Relaxed surfaces of NaY2Al7C7 (P63/mmc)

Miller indices refer to the conventional cell with roughly a = 3.4 Å, c = 43.0 Å. A slab's termination, or an adsorbate's site, needn't be the most stable one. Unless it was free, the lattice is the bulk crystal's, which may come from another functional.

A (0001) slab (28 Al, 28 C, 4 Na and 8 Y atoms), relaxed in r2SCAN:
68
Lattice="3.4234 0 0 0 5.9295 0 0 0 58.192" pbc="T T F"
Na 0 0.181 7.956
C 1.712 4.951 9.646
Al 0 3.887 9.692
C 0 1.945 9.75
Al 1.712 1.021 10.001
Al 1.712 4.885 11.705
Al 0 2.02 11.758
C 1.712 0.984 12.397
C 0 3.949 12.494
Y 0 5.922 14.02
Y 1.712 2.967 14.098
C 1.712 4.946 15.597
C 0 1.976 15.756
Al 1.712 0.929 16.37
Al 0 4.021 16.387
Al 0 1.983 18.176
C 1.712 0.994 18.371
C 0 3.959 18.377
Al 1.712 4.949 18.57
Al 1.712 1.052 20.362
Al 0 3.897 20.378
C 1.712 4.941 20.996
C 0 1.981 21.151
Y 0 0.002 22.665
Y 1.712 2.962 22.712
C 1.712 0.983 24.289
C 0 3.957 24.328
Al 0 1.964 25.012
Al 1.712 4.953 25.014
Al 0 3.955 26.835
Al 1.712 0.986 26.873
C 0 1.976 27.046
C 1.712 4.942 27.052
Na 1.712 2.985 29.087
Na 0 5.909 29.105
C 1.712 0.989 31.146
C 0 3.953 31.14
Al 0 1.979 31.319
Al 1.712 4.94 31.357
Al 1.712 1.001 33.18
Al 0 3.942 33.178
C 0 1.981 33.903
C 1.712 4.937 33.864
Y 0 0.002 35.48
Y 1.712 2.963 35.527
C 1.712 0.984 37.041
C 0 3.953 37.196
Al 0 1.913 37.83
Al 1.712 4.998 37.814
Al 0 3.946 39.622
C 0 1.971 39.821
C 1.712 4.935 39.815
Al 1.712 0.981 40.016
Al 0 2.036 41.822
Al 1.712 4.873 41.805
C 1.712 0.989 42.436
C 0 3.948 42.595
Y 0 5.927 44.094
Y 1.712 2.973 44.172
C 1.712 4.945 45.698
C 0 1.981 45.795
Al 1.712 0.945 46.434
Al 0 4.01 46.487
Al 0 1.944 48.191
C 1.712 1.02 48.442
C 0 3.943 48.546
Al 1.712 5.008 48.5
Na 1.712 2.784 50.236

A (0001) slab (14 Al, 14 C, 2 Na and 4 Y atoms), relaxed in r2SCAN with the first 26 atoms held:
34
Lattice="3.4234 0 0 -1.7117 2.9648 0 0 0 56.1458" pbc="T T F"
C 1.712 0.988 12.437
Y 0 0 14.058
C 0 1.977 15.671
Al 1.712 0.988 16.373
C 1.712 0.988 18.373
Al 0 1.977 18.373
Al 1.712 0.988 20.373
C 0 1.977 21.075
Y 0 0 22.688
C 1.712 0.988 24.309
Al 0 1.977 25.013
Al 1.712 0.988 26.854
C 0 1.977 27.05
Na 0 0 29.096
C 1.712 0.988 31.142
Al 0 1.977 31.338
Al 1.712 0.988 33.179
C 0 1.977 33.883
Y 0 0 35.504
C 1.712 0.988 37.117
Al 0 1.977 37.819
Al 1.712 0.988 39.819
C 0 1.977 39.819
Al 0 1.977 41.819
C 1.712 0.988 42.521
Y 0 0 44.134
Na 0 0 7.799
C 0 1.977 9.721
Al 1.712 0.988 9.987
Al 0 1.977 11.774
C 0 1.977 45.664
Al 1.712 0.988 46.486
C 1.712 0.988 48.478
Al 0 1.977 48.625
